Relaxed structures from a DFT study of the (431) twin boundary in C11b MoSi2

They can include metastable forms and reference structures, such as a clean host or a free molecule. Learned potentials proposed many of the starting structures, and made any amorphous part.

One form of the boundary (36 Mo and 72 Si atoms), relaxed in r2SCAN:
108
Lattice="4.5174 0 0 1.0921 13.8996 0 0 0 23.376" pbc="T T T"
Mo 3.362 11.883 0.004
Si 1.081 10.609 0.226
Si 3.367 9.327 0.416
Mo 1.097 8.053 0.594
Si 3.361 6.75 0.771
Si 1.148 5.48 0.934
Mo 3.387 4.194 1.107
Si 1.116 2.882 1.328
Si 3.371 1.585 1.558
Mo 1.12 0.293 1.829
Si 4.474 12.935 2.119
Si 2.22 11.653 2.356
Mo 4.484 10.323 2.59
Si 2.206 9.023 2.78
Si 4.509 7.761 3
Mo 2.246 6.505 3.116
Si 4.512 5.195 3.241
Si 2.286 3.888 3.382
Mo 4.515 2.632 3.523
Si 2.239 1.38 3.927
Si 4.478 0.2 4.278
Mo 3.332 12.706 4.385
Si 1.116 11.262 4.695
Si 3.376 9.926 4.888
Mo 1.112 8.711 5.251
Si 1.106 6.064 5.425
Si 3.353 7.411 5.446
Si 1.119 3.518 5.462
Mo 3.366 4.815 5.495
Mo 1.065 12.891 6.544
Si 2.251 0.342 6.556
Si 3.314 11.661 6.572
Si 4.505 1.447 7.01
Mo 2.3 2.691 7.393
Si 4.49 3.905 7.535
Si 2.214 5.392 7.654
Mo 4.473 6.681 7.71
Si 2.219 7.974 7.779
Si 4.46 9.195 8.11
Mo 2.202 10.465 8.366
Si 4.523 11.779 8.633
Si 2.227 13.087 8.823
Mo 3.394 0.43 9.151
Si 1.136 1.699 9.357
Si 3.385 2.993 9.615
Mo 1.127 4.322 9.747
Si 3.393 5.616 9.933
Si 1.097 6.889 10.068
Mo 3.36 8.15 10.292
Si 1.096 9.434 10.493
Si 3.341 10.718 10.673
Mo 1.118 12.011 10.933
Si 3.379 13.321 11.195
Si 4.512 0.697 11.434
Mo 2.247 2.016 11.692
Si 4.528 3.291 11.914
Si 2.242 4.572 12.104
Mo 4.513 5.847 12.282
Si 2.248 7.15 12.459
Si 4.461 8.42 12.622
Mo 2.222 9.705 12.795
Si 4.493 11.017 13.016
Si 2.238 12.315 13.246
Mo 4.489 13.607 13.517
Si 1.136 0.964 13.807
Si 3.389 2.247 14.044
Mo 1.126 3.576 14.278
Si 3.404 4.876 14.468
Si 1.101 6.138 14.688
Mo 3.363 7.395 14.804
Si 1.097 8.704 14.929
Si 3.323 10.011 15.07
Mo 1.095 11.268 15.211
Si 3.371 12.52 15.615
Si 1.132 13.7 15.966
Mo 2.277 1.194 16.073
Si 4.494 2.638 16.383
Si 2.234 3.973 16.576
Mo 4.497 5.189 16.939
Si 2.256 6.489 17.134
Si 4.504 7.836 17.113
Mo 2.244 9.085 17.183
Si 4.491 10.382 17.15
Mo 4.545 1.008 18.232
Si 3.359 13.558 18.244
Si 2.295 2.238 18.26
Si 1.105 12.452 18.698
Mo 3.309 11.209 19.081
Si 1.119 9.995 19.223
Si 3.396 8.507 19.342
Mo 1.137 7.219 19.398
Si 3.39 5.926 19.467
Si 1.149 4.704 19.798
Mo 3.408 3.435 20.054
Si 1.087 2.12 20.321
Si 3.382 0.813 20.511
Mo 2.216 13.469 20.839
Si 4.473 12.2 21.045
Si 2.225 10.907 21.303
Mo 4.482 9.578 21.435
Si 2.216 8.284 21.621
Si 4.512 7.011 21.756
Mo 2.25 5.75 21.98
Si 4.514 4.466 22.181
Si 2.269 3.182 22.361
Mo 4.491 1.889 22.621
Si 2.231 0.579 22.883
Si 1.097 13.202 23.122

One form of the boundary (38 Mo and 76 Si atoms), relaxed in r2SCAN:
114
Lattice="4.5174 0 0 1.0921 13.8996 0 0 0 24.6814" pbc="T T T"
Mo 3.936 10.895 0.001
Si 1.673 9.604 0.208
Si 3.961 8.324 0.419
Mo 1.674 7.03 0.648
Si 3.925 5.707 0.885
Si 1.687 4.422 1.098
Mo 3.953 3.111 1.31
Si 1.669 1.832 1.547
Si 3.956 0.554 1.711
Mo 2.79 13.181 1.933
Si 5.045 11.922 2.192
Si 2.821 10.651 2.356
Mo 5.067 9.355 2.554
Si 2.807 8.013 2.697
Si 0.551 6.708 2.959
Mo 2.809 5.433 3.15
Si 0.546 4.185 3.455
Si 2.846 2.882 3.629
Mo 0.534 1.579 3.867
Si 2.792 0.312 4.085
Si 1.643 13.016 4.506
Si 1.638 10.431 4.626
Mo 3.897 11.722 4.558
Si 3.912 8.918 4.753
Mo 1.722 7.701 4.907
Si 3.921 6.451 5.308
Si 1.644 2.733 5.708
Mo 3.908 3.981 5.739
Si 1.665 5.331 5.717
Si 5.056 8.556 6.816
Mo 2.787 9.848 6.776
Si 2.778 12.442 6.833
Si 5.047 11.103 6.854
Mo 5.056 13.732 7.06
Si 1.709 1.044 7.432
Si 3.962 2.378 7.615
Mo 1.658 3.808 7.902
Si 3.892 5.201 8.002
Si 1.653 6.385 8.338
Mo 3.931 7.643 8.736
Si 1.709 8.909 8.883
Si 3.935 10.218 9.025
Mo 1.671 11.526 9.166
Si 3.933 12.784 9.29
Si 0.539 0.142 9.534
Mo 2.812 1.445 9.725
Si 0.551 2.759 9.958
Si 2.795 4.034 10.181
Mo 0.535 5.296 10.449
Si 2.788 6.59 10.701
Si 5.053 7.895 10.918
Mo 2.806 9.212 11.149
Si 5.082 10.507 11.318
Si 2.787 11.778 11.508
Mo 5.046 13.076 11.7
Si 1.708 0.451 11.919
Si 3.93 1.721 12.127
Mo 1.674 3.004 12.342
Si 3.937 4.295 12.548
Si 1.649 5.575 12.759
Mo 3.935 6.87 12.989
Si 1.684 8.193 13.225
Si 3.922 9.478 13.439
Mo 1.657 10.788 13.65
Si 3.941 12.068 13.888
Si 1.653 13.346 14.051
Mo 2.819 0.718 14.274
Si 0.564 1.978 14.533
Si 2.789 3.248 14.697
Mo 0.542 4.545 14.895
Si 2.802 5.886 15.038
Si 5.058 7.192 15.299
Mo 2.8 8.467 15.49
Si 5.063 9.715 15.796
Si 2.763 11.018 15.97
Mo 5.075 12.32 16.208
Si 2.818 13.588 16.426
Si 3.966 0.883 16.847
Mo 1.712 2.178 16.899
Si 3.971 3.469 16.967
Si 1.698 4.981 17.094
Mo 3.887 6.199 17.247
Si 1.688 7.448 17.649
Si 3.965 11.167 18.049
Si 3.944 8.569 18.058
Mo 1.701 9.918 18.08
Mo 2.822 4.052 19.117
Si 2.831 1.458 19.174
Si 0.562 2.797 19.195
Si 0.553 5.343 19.157
Mo 0.554 0.167 19.401
Si 3.9 12.856 19.773
Si 1.648 11.522 19.956
Mo 3.951 10.092 20.243
Si 1.717 8.699 20.343
Si 3.957 7.514 20.678
Mo 1.678 6.256 21.077
Si 3.901 4.99 21.224
Si 1.675 3.682 21.366
Mo 3.939 2.374 21.507
Si 1.676 1.115 21.631
Si 5.071 13.757 21.875
Mo 2.798 12.455 22.066
Si 5.059 11.141 22.298
Si 2.814 9.865 22.521
Mo 5.074 8.604 22.79
Si 2.821 7.31 23.041
Si 0.557 6.004 23.258
Mo 2.803 4.688 23.49
Si 0.527 3.392 23.659
Si 2.822 2.122 23.849
Mo 0.563 0.824 24.041
Si 3.902 13.449 24.26
Si 1.679 12.179 24.467

One form of the boundary (36 Mo and 72 Si atoms), relaxed in r2SCAN:
108
Lattice="4.5174 0 0 1.0921 13.8996 0 0 0 23.4158" pbc="T T T"
Si 2.235 8.687 0.167
Si 4.527 7.404 0.41
Mo 2.254 6.12 0.663
Si 4.501 4.814 0.935
Si 2.248 3.521 1.158
Mo 4.508 2.237 1.371
Si 2.238 0.987 1.637
Si 1.108 13.618 1.758
Mo 3.354 12.316 1.915
Si 1.109 11 2.031
Si 3.358 9.7 2.261
Mo 1.119 8.408 2.505
Si 3.366 7.094 2.734
Si 1.158 5.805 3.046
Mo 3.394 4.562 3.173
Si 1.11 3.271 3.484
Mo 1.1 0.752 4.045
Si 3.366 2.144 4.055
Si 2.148 12.052 4.127
Si 4.463 13.363 4.095
Mo 4.487 10.72 4.238
Si 2.289 9.231 4.575
Si 4.537 7.927 4.759
Si 4.503 5.41 5.233
Mo 2.262 6.806 5.166
Si 4.47 9.672 6.336
Mo 2.207 10.899 6.294
Si 4.411 12.183 6.334
Mo 3.359 0.821 6.418
Si 2.206 13.428 6.368
Si 1.128 2.204 6.462
Si 3.351 3.368 6.952
Mo 1.136 4.634 7.263
Si 3.36 5.923 7.388
Si 1.09 7.263 7.599
Mo 3.331 8.521 8.027
Si 1.146 9.8 8.327
Si 3.372 11.14 8.486
Mo 1.092 12.446 8.613
Si 3.363 13.732 8.727
Si 4.493 1.097 8.849
Mo 2.243 2.346 9.11
Si 4.506 3.645 9.297
Si 2.233 4.921 9.536
Mo 4.499 6.202 9.795
Si 2.23 7.477 10.057
Si 4.475 8.768 10.287
Mo 2.252 10.09 10.541
Si 4.522 11.401 10.772
Si 2.225 12.677 10.933
Mo 3.384 0.062 11.11
Si 1.125 1.342 11.261
Si 3.351 2.611 11.43
Mo 1.105 3.91 11.673
Si 3.374 5.212 11.874
Si 1.082 6.496 12.118
Mo 3.355 7.779 12.371
Si 1.108 9.086 12.643
Si 3.362 10.379 12.866
Mo 1.101 11.663 13.079
Si 3.372 12.913 13.345
Si 4.502 0.282 13.466
Mo 2.256 1.584 13.623
Si 4.501 2.899 13.739
Si 2.252 4.199 13.969
Mo 4.49 5.492 14.213
Si 2.244 6.806 14.442
Si 4.452 8.095 14.754
Mo 2.216 9.338 14.881
Si 4.5 10.628 15.192
Si 1.147 0.536 15.803
Si 3.462 1.848 15.835
Si 2.244 11.755 15.763
Mo 4.51 13.148 15.753
Mo 1.122 3.179 15.946
Si 3.32 4.668 16.283
Si 1.073 5.972 16.467
Mo 3.347 7.093 16.874
Si 1.107 8.49 16.941
Si 1.199 1.716 18.042
Mo 3.402 3.001 18.002
Si 1.139 4.227 18.044
Si 3.404 0.472 18.076
Mo 2.25 13.079 18.126
Si 4.481 11.696 18.17
Si 2.259 10.532 18.66
Mo 4.474 9.265 18.971
Si 2.25 7.977 19.095
Si 4.519 6.637 19.307
Mo 2.279 5.379 19.735
Si 4.464 4.1 20.035
Si 2.237 2.76 20.194
Mo 4.518 1.454 20.321
Si 2.247 0.168 20.435
Si 1.116 12.803 20.557
Mo 3.367 11.554 20.818
Si 1.104 10.255 21.005
Si 3.376 8.979 21.244
Mo 1.111 7.697 21.503
Si 3.379 6.423 21.765
Si 1.134 5.131 21.995
Mo 3.358 3.809 22.249
Si 1.087 2.499 22.48
Si 3.384 1.223 22.641
Mo 2.226 13.838 22.818
Si 4.484 12.558 22.969
Si 2.258 11.289 23.138
Mo 4.504 9.989 23.381

One form of the boundary (72 Mo and 144 Si atoms), relaxed in r2SCAN:
216
Lattice="9.0347 0 0 1.0921 13.8996 0 0 0 23.3806" pbc="T T T"
Si 1.065 10.608 0.063
Si 5.583 10.611 0.05
Si 3.357 9.335 0.227
Si 7.866 9.328 0.237
Mo 1.09 8.049 0.394
Mo 5.604 8.062 0.401
Si 3.346 6.758 0.547
Si 7.868 6.762 0.561
Si 1.135 5.494 0.709
Si 5.651 5.495 0.703
Mo 3.373 4.206 0.875
Mo 7.903 4.194 0.88
Si 1.117 2.897 1.064
Si 5.616 2.915 1.075
Si 3.36 1.599 1.315
Si 7.904 1.599 1.272
Mo 1.117 0.317 1.589
Mo 5.619 0.286 1.574
Si 4.476 12.927 1.894
Si 8.951 12.909 1.9
Si 2.211 11.631 2.163
Si 6.746 11.636 2.22
Mo 9.014 10.345 2.333
Mo 4.48 10.337 2.417
Si 2.186 9.042 2.598
Si 6.747 9.058 2.672
Si 4.506 7.785 2.804
Si 9.007 7.817 2.844
Mo 2.232 6.516 2.927
Mo 6.754 6.516 2.911
Si 4.496 5.222 3.023
Si 9.016 5.219 3.021
Si 2.267 3.915 3.148
Si 6.773 3.943 3.149
Mo 8.997 2.627 3.311
Mo 4.488 2.658 3.277
Si 6.612 1.414 3.433
Si 2.25 1.398 3.698
Si 1.164 13.844 3.841
Si 4.474 0.222 4.086
Mo 3.349 12.714 4.149
Mo 7.857 12.717 4.245
Si 5.716 11.235 4.526
Si 0.948 11.234 4.578
Si 3.35 9.962 4.7
Mo 1.077 8.737 5.147
Mo 5.609 8.72 5.113
Si 7.975 1.467 5.249
Si 1.143 3.513 5.249
Si 5.621 3.504 5.25
Si 1.093 6.07 5.233
Si 5.626 6.072 5.225
Si 7.861 7.449 5.223
Mo 3.37 4.809 5.281
Mo 7.886 4.815 5.272
Si 3.339 7.432 5.253
Si 7.781 10.256 5.541
Si 2.299 0.382 6.299
Mo 5.541 12.931 6.32
Mo 1.131 13.037 6.315
Si 3.288 11.716 6.351
Si 6.696 0.039 6.661
Si 4.514 1.456 6.814
Si 0.204 1.455 7.173
Mo 6.859 2.633 7.165
Mo 2.327 2.718 7.215
Si 4.514 3.922 7.335
Si 9.026 3.966 7.334
Si 6.743 5.373 7.44
Si 2.228 5.389 7.45
Mo 4.482 6.65 7.504
Mo 9 6.654 7.516
Si 2.219 7.949 7.616
Si 6.738 7.925 7.617
Si 8.988 9.22 7.695
Si 4.468 9.195 7.79
Mo 6.718 10.429 8.062
Mo 2.192 10.457 8.104
Si 8.982 11.778 8.219
Si 4.53 11.761 8.376
Si 6.724 12.996 8.621
Si 2.246 13.065 8.605
Mo 3.413 0.434 8.95
Mo 7.914 0.434 8.953
Si 5.667 1.69 9.154
Si 1.211 1.722 9.282
Si 3.424 3.005 9.431
Si 7.919 3 9.422
Mo 5.662 4.316 9.548
Mo 1.141 4.32 9.561
Si 3.404 5.613 9.741
Si 7.921 5.61 9.739
Si 1.102 6.89 9.865
Si 5.623 6.88 9.873
Mo 3.369 8.146 10.069
Mo 7.885 8.14 10.072
Si 1.094 9.434 10.234
Si 5.635 9.435 10.199
Si 3.342 10.701 10.419
Si 7.872 10.702 10.393
Mo 1.109 12.003 10.669
Mo 5.634 11.998 10.703
Si 3.389 13.309 10.96
Si 7.891 13.3 10.963
Si 4.534 0.704 11.204
Si 9.035 0.691 11.243
Mo 2.279 2.009 11.504
Mo 6.78 2.006 11.489
Si 4.544 3.289 11.741
Si 9.062 3.292 11.754
Si 2.261 4.572 11.928
Si 6.77 4.565 11.918
Mo 4.523 5.838 12.091
Mo 9.037 5.851 12.084
Si 6.78 7.142 12.238
Si 2.259 7.137 12.251
Si 4.476 8.405 12.393
Si 8.992 8.405 12.399
Mo 2.224 9.706 12.571
Mo 6.754 9.694 12.565
Si 4.511 10.984 12.765
Si 9.01 11.002 12.754
Si 2.222 12.301 12.963
Si 6.767 12.301 13.005
Mo 4.508 13.614 13.264
Mo 9.01 13.582 13.28
Si 1.176 0.99 13.591
Si 5.651 0.972 13.584
Si 3.38 2.264 13.911
Si 7.916 2.268 13.853
Mo 1.113 3.554 14.024
Mo 5.646 3.563 14.107
Si 7.941 4.857 14.288
Si 3.379 4.842 14.362
Si 1.12 6.083 14.534
Si 5.621 6.115 14.494
Mo 3.372 7.384 14.601
Mo 7.895 7.383 14.617
Si 1.111 8.68 14.712
Si 5.63 8.678 14.713
Si 3.354 9.957 14.84
Si 7.859 9.985 14.838
Mo 5.639 11.241 14.967
Mo 1.129 11.273 15.001
Si 3.515 12.486 15.123
Si 7.877 12.502 15.389
Si 8.962 0.056 15.531
Mo 6.778 1.186 15.839
Si 5.653 13.678 15.777
Mo 2.269 1.183 15.936
Si 4.411 2.665 16.217
Si 9.179 2.665 16.269
Si 6.777 3.937 16.39
Mo 4.517 5.179 16.803
Mo 9.049 5.163 16.838
Si 2.266 6.45 16.914
Si 6.788 6.468 16.944
Si 4.501 7.827 16.916
Si 9.034 7.83 16.923
Si 4.506 10.395 16.94
Si 8.984 10.387 16.94
Si 2.152 12.433 16.94
Mo 2.241 9.085 16.962
Mo 6.756 9.091 16.971
Si 2.345 3.643 17.232
Mo 8.995 0.863 18.005
Mo 4.586 0.969 18.01
Si 6.839 2.183 18.041
Si 7.828 13.518 17.989
Si 3.431 13.861 18.352
Si 5.612 12.443 18.504
Mo 7.8 11.182 18.905
Mo 3.267 11.266 18.855
Si 9.923 12.444 18.864
Si 1.101 9.933 19.024
Si 5.613 9.978 19.025
Si 3.383 8.526 19.131
Si 7.899 8.511 19.14
Mo 1.127 7.246 19.206
Mo 5.645 7.249 19.194
Si 3.389 5.974 19.307
Si 7.908 5.951 19.306
Si 1.139 4.68 19.386
Si 5.658 4.704 19.48
Mo 7.935 3.442 19.794
Mo 3.409 3.471 19.752
Si 1.145 2.121 19.909
Si 5.597 2.139 20.067
Si 7.88 0.835 20.295
Si 3.403 0.904 20.312
Mo 2.213 13.466 20.643
Mo 6.714 13.465 20.64
Si 4.46 12.21 20.845
Si 8.915 12.178 20.972
Si 2.208 10.9 21.112
Si 6.703 10.895 21.122
Mo 4.465 9.583 21.238
Mo 8.986 9.58 21.251
Si 2.206 8.29 21.43
Si 6.723 8.286 21.431
Si 4.504 7.019 21.563
Si 9.025 7.009 21.555
Mo 2.242 5.76 21.762
Mo 6.758 5.754 21.76
Si 4.492 4.465 21.89
Si 9.033 4.465 21.925
Si 2.255 3.198 22.084
Si 6.785 3.199 22.11
Mo 4.492 1.902 22.394
Mo 9.018 1.896 22.359
Si 2.235 0.599 22.654
Si 6.738 0.591 22.65
Si 1.092 13.208 22.934
Si 5.593 13.196 22.894
Mo 3.347 11.893 23.179
Mo 7.848 11.891 23.195

One form of the boundary (38 Mo and 76 Si atoms), relaxed in r2SCAN:
114
Lattice="4.5174 0 0 1.0921 13.8996 0 0 0 24.6742" pbc="T T T"
Si 1.133 9.399 0.185
Mo 3.365 8.107 0.384
Si 1.106 6.794 0.624
Si 3.376 5.513 0.835
Mo 1.127 4.188 1.071
Si 3.368 2.928 1.245
Si 1.137 1.64 1.469
Mo 3.384 0.35 1.71
Si 2.21 12.983 1.953
Si 4.501 11.719 2.141
Mo 2.232 10.466 2.312
Si 4.499 9.077 2.459
Si 2.229 7.77 2.737
Mo 4.52 6.502 2.856
Si 2.249 5.273 3.264
Si 4.495 3.999 3.406
Mo 2.237 2.642 3.594
Si 4.438 1.362 3.713
Si 2.281 0.103 4.219
Mo 1.075 12.771 4.413
Si 1.022 10.152 4.492
Si 3.346 11.417 4.515
Mo 3.341 8.866 4.67
Si 4.761 7.033 5.29
Si 1.143 2.193 5.643
Si 3.388 3.773 5.645
Mo 1.141 4.802 5.667
Si 2.485 6.911 5.992
Mo 1.123 8.932 6.588
Si 3.323 10.16 6.749
Si 1.104 11.432 6.722
Mo 3.351 12.763 6.822
Si 0.018 0.115 7.004
Si 2.357 1.328 7.556
Mo 4.538 2.638 7.677
Si 2.257 3.954 7.876
Si 4.438 5.372 7.938
Mo 2.19 6.534 8.371
Si 4.458 7.82 8.485
Si 2.246 9.108 8.788
Mo 4.493 10.489 8.947
Si 2.251 11.74 9.098
Si 4.477 12.998 9.289
Mo 1.131 0.374 9.508
Si 3.406 1.671 9.807
Si 1.112 2.951 9.983
Mo 3.378 4.214 10.183
Si 1.096 5.523 10.39
Si 3.356 6.807 10.608
Mo 1.104 8.122 10.846
Si 3.39 9.419 11.062
Si 1.094 10.69 11.268
Mo 3.358 11.999 11.476
Si 1.111 13.273 11.704
Si 2.243 0.643 11.875
Mo 4.515 1.92 12.108
Si 2.259 3.231 12.309
Si 4.477 4.501 12.523
Mo 2.244 5.793 12.722
Si 4.503 7.105 12.961
Si 2.234 8.387 13.172
Mo 4.483 9.711 13.408
Si 2.241 10.972 13.583
Si 4.472 12.26 13.806
Mo 2.226 13.549 14.048
Si 3.399 0.916 14.29
Si 1.108 2.18 14.478
Mo 3.377 3.434 14.649
Si 1.11 4.822 14.796
Si 3.381 6.129 15.074
Mo 1.089 7.397 15.193
Si 3.36 8.626 15.601
Si 1.114 9.901 15.743
Mo 3.373 11.257 15.931
Si 1.171 12.538 16.05
Si 3.328 13.797 16.556
Mo 4.534 1.129 16.75
Si 4.588 3.748 16.829
Si 2.263 2.483 16.852
Mo 2.268 5.033 17.007
Si 0.848 6.866 17.628
Mo 4.469 9.097 18.004
Si 2.221 10.126 17.983
Si 4.466 11.707 17.98
Si 3.124 6.988 18.329
Mo 4.487 4.967 18.925
Si 4.505 2.468 19.059
Si 2.286 3.739 19.086
Mo 2.258 1.136 19.159
Si 5.591 13.784 19.342
Si 3.252 12.572 19.893
Mo 1.072 11.262 20.014
Si 3.352 9.945 20.213
Si 1.172 8.528 20.275
Mo 3.419 7.366 20.708
Si 1.151 6.08 20.822
Si 3.364 4.791 21.125
Mo 1.116 3.41 21.284
Si 3.358 2.16 21.435
Si 1.133 0.902 21.626
Mo 4.478 13.525 21.845
Si 2.203 12.229 22.144
Si 4.497 10.948 22.32
Mo 2.232 9.686 22.52
Si 4.514 8.376 22.727
Si 2.254 7.093 22.945
Mo 4.506 5.777 23.184
Si 2.22 4.481 23.4
Si 4.515 3.21 23.605
Mo 2.251 1.901 23.813
Si 4.499 0.627 24.041
Si 3.366 13.256 24.212
Mo 1.094 11.979 24.445
Si 3.35 10.668 24.646

One form of the boundary (38 Mo and 76 Si atoms), relaxed in r2SCAN:
114
Lattice="4.5174 0 0 1.0921 13.8996 0 0 0 24.629" pbc="T T T"
Mo 3.361 8.073 0.177
Si 1.095 6.764 0.418
Si 3.376 5.485 0.596
Mo 1.121 4.165 0.853
Si 3.365 2.895 1.022
Si 1.132 1.613 1.255
Mo 3.379 0.327 1.503
Si 2.205 12.954 1.751
Si 4.494 11.689 1.936
Mo 2.224 10.411 2.115
Si 4.482 9.053 2.274
Si 2.248 7.756 2.511
Mo 4.523 6.478 2.67
Si 2.243 5.235 2.991
Si 4.494 3.979 3.173
Mo 2.237 2.643 3.375
Si 4.436 1.333 3.514
Si 2.271 0.087 4.022
Mo 1.068 12.747 4.177
Si 1.018 10.144 4.294
Si 3.339 11.37 4.302
Mo 3.361 8.743 4.504
Si 1.14 7.293 4.756
Si 1.116 2.282 5.415
Si 3.351 3.771 5.411
Mo 1.084 4.878 5.404
Si 3.328 6.463 5.689
Mo 1.101 9.005 6.411
Si 3.311 10.152 6.519
Si 1.105 11.451 6.509
Mo 3.347 12.793 6.585
Si 0.016 0.138 6.782
Si 2.343 1.36 7.31
Mo 4.519 2.687 7.447
Si 2.235 4.012 7.638
Si 4.472 5.372 7.759
Mo 2.202 6.543 8.079
Si 4.47 7.856 8.249
Si 2.265 9.113 8.558
Mo 4.492 10.527 8.734
Si 2.253 11.771 8.859
Si 4.476 13.031 9.053
Mo 1.13 0.416 9.278
Si 3.405 1.705 9.575
Si 1.118 2.983 9.756
Mo 3.393 4.248 9.957
Si 1.126 5.565 10.145
Si 3.36 6.831 10.358
Mo 1.109 8.144 10.612
Si 3.393 9.451 10.819
Si 1.1 10.724 11.025
Mo 3.362 12.033 11.246
Si 1.115 13.306 11.471
Si 2.247 0.675 11.646
Mo 4.521 1.954 11.885
Si 2.268 3.262 12.084
Si 4.488 4.534 12.286
Mo 2.248 5.827 12.491
Si 4.514 7.136 12.733
Si 2.234 8.414 12.911
Mo 4.489 9.735 13.168
Si 2.244 11.004 13.337
Si 4.478 12.287 13.569
Mo 2.23 13.573 13.817
Si 3.404 0.945 14.066
Si 1.115 2.21 14.251
Mo 3.386 3.488 14.43
Si 1.127 4.847 14.589
Si 3.362 6.144 14.825
Mo 1.087 7.421 14.985
Si 3.367 8.665 15.306
Si 1.116 9.921 15.488
Mo 3.372 11.257 15.69
Si 1.173 12.566 15.829
Si 3.338 13.813 16.336
Mo 4.541 1.153 16.492
Si 2.271 2.529 16.616
Si 4.591 3.755 16.608
Mo 2.248 5.156 16.819
Si 4.469 6.607 17.07
Mo 4.525 9.022 17.718
Si 2.259 10.129 17.725
Si 4.494 11.617 17.73
Si 2.282 7.437 18.003
Mo 4.509 4.895 18.726
Si 4.505 2.449 18.824
Si 2.298 3.748 18.834
Mo 2.262 1.107 18.9
Si 5.593 13.762 19.097
Si 3.267 12.539 19.625
Mo 1.09 11.213 19.762
Si 3.375 9.887 19.953
Si 1.137 8.528 20.074
Mo 3.408 7.357 20.393
Si 1.139 6.043 20.564
Si 3.345 4.786 20.872
Mo 1.117 3.372 21.048
Si 3.356 2.129 21.174
Si 1.133 0.868 21.368
Mo 4.479 13.483 21.593
Si 2.204 12.194 21.889
Si 4.491 10.916 22.071
Mo 2.217 9.651 22.272
Si 4.483 8.335 22.46
Si 2.25 7.069 22.673
Mo 4.5 5.756 22.926
Si 2.216 4.448 23.133
Si 4.51 3.176 23.34
Mo 2.248 1.867 23.561
Si 4.495 0.594 23.785
Si 3.362 13.224 23.96
Mo 1.088 11.945 24.199
Si 3.341 10.638 24.398
Si 1.122 9.365 24.601

The cleaved cell (36 Mo and 72 Si atoms), relaxed in r2SCAN:
108
Lattice="4.5174 0 0 1.0921 13.8996 0 0 0 36.376" pbc="T T F"
Si 3.302 11.738 6.757
Mo 1.039 12.829 7.023
Si 2.262 0.266 7.188
Si 4.492 1.441 7.412
Mo 2.256 2.751 7.702
Si 4.535 4.042 7.863
Si 2.227 5.305 8.048
Mo 4.512 6.573 8.328
Si 2.279 7.864 8.424
Si 4.453 9.142 8.626
Mo 2.242 10.476 8.81
Si 4.507 11.745 8.96
Si 2.221 13.062 9.25
Mo 3.391 0.465 9.526
Si 1.145 1.749 9.718
Si 3.37 3.013 9.943
Mo 1.128 4.298 10.191
Si 3.397 5.589 10.366
Si 1.104 6.858 10.55
Mo 3.367 8.145 10.761
Si 1.114 9.45 10.924
Si 3.35 10.73 11.092
Mo 1.108 12.029 11.343
Si 3.379 13.331 11.598
Si 4.521 0.711 11.841
Mo 2.259 2.011 12.087
Si 4.524 3.287 12.309
Si 2.246 4.564 12.529
Mo 4.51 5.845 12.726
Si 2.248 7.142 12.91
Si 4.474 8.421 13.073
Mo 2.23 9.711 13.225
Si 4.497 11.026 13.439
Si 2.241 12.322 13.656
Mo 4.494 13.61 13.925
Si 1.141 0.97 14.217
Si 3.391 2.248 14.453
Mo 1.128 3.571 14.695
Si 3.405 4.871 14.893
Si 1.106 6.133 15.121
Mo 3.369 7.393 15.239
Si 1.104 8.708 15.362
Si 3.329 10.016 15.494
Mo 1.102 11.274 15.632
Si 3.376 12.528 16.032
Si 1.136 13.706 16.391
Mo 2.281 1.2 16.494
Si 4.496 2.63 16.8
Si 2.236 3.963 16.991
Mo 4.501 5.181 17.359
Si 4.511 7.83 17.539
Si 2.26 6.479 17.559
Mo 2.25 9.08 17.609
Si 4.496 10.381 17.568
Mo 4.548 1.018 18.666
Si 2.294 2.246 18.698
Si 3.364 13.569 18.668
Si 1.112 12.464 19.124
Mo 3.318 11.216 19.495
Si 1.126 10.003 19.633
Mo 1.138 7.195 19.82
Si 3.399 8.492 19.756
Si 3.39 5.898 19.883
Si 1.146 4.69 20.266
Mo 3.404 3.423 20.519
Si 1.09 2.121 20.777
Si 3.389 0.82 20.958
Mo 2.221 13.476 21.272
Si 4.48 12.206 21.459
Si 2.231 10.906 21.705
Mo 4.489 9.564 21.831
Si 2.219 8.263 22.018
Si 4.506 6.988 22.172
Mo 2.244 5.723 22.432
Si 4.502 4.445 22.658
Si 2.265 3.169 22.846
Mo 4.499 1.888 23.101
Si 2.245 0.586 23.333
Si 1.102 13.205 23.542
Mo 3.364 11.892 23.776
Si 1.087 10.605 23.979
Si 3.363 9.315 24.161
Mo 1.094 8.033 24.344
Si 3.359 6.73 24.556
Si 1.127 5.453 24.763
Mo 3.377 4.162 25.004
Si 1.107 2.873 25.258
Si 3.396 1.602 25.45
Mo 1.128 0.301 25.648
Si 4.472 12.913 25.901
Si 2.24 11.64 26.107
Mo 4.484 10.337 26.275
Si 2.207 9.041 26.503
Si 4.499 7.773 26.703
Mo 2.228 6.49 26.867
Si 4.485 5.189 27.121
Si 2.259 3.879 27.405
Mo 4.517 2.622 27.558
Si 2.216 1.297 27.767
Si 0.038 0.025 27.999
Mo 3.358 12.63 28.12
Si 1.066 11.338 28.415
Si 3.371 10.079 28.593
Mo 1.09 8.764 28.73
Si 3.326 7.453 29
Si 1.098 6.274 29.202
Mo 3.307 4.94 29.355
Si 1.055 3.851 29.619
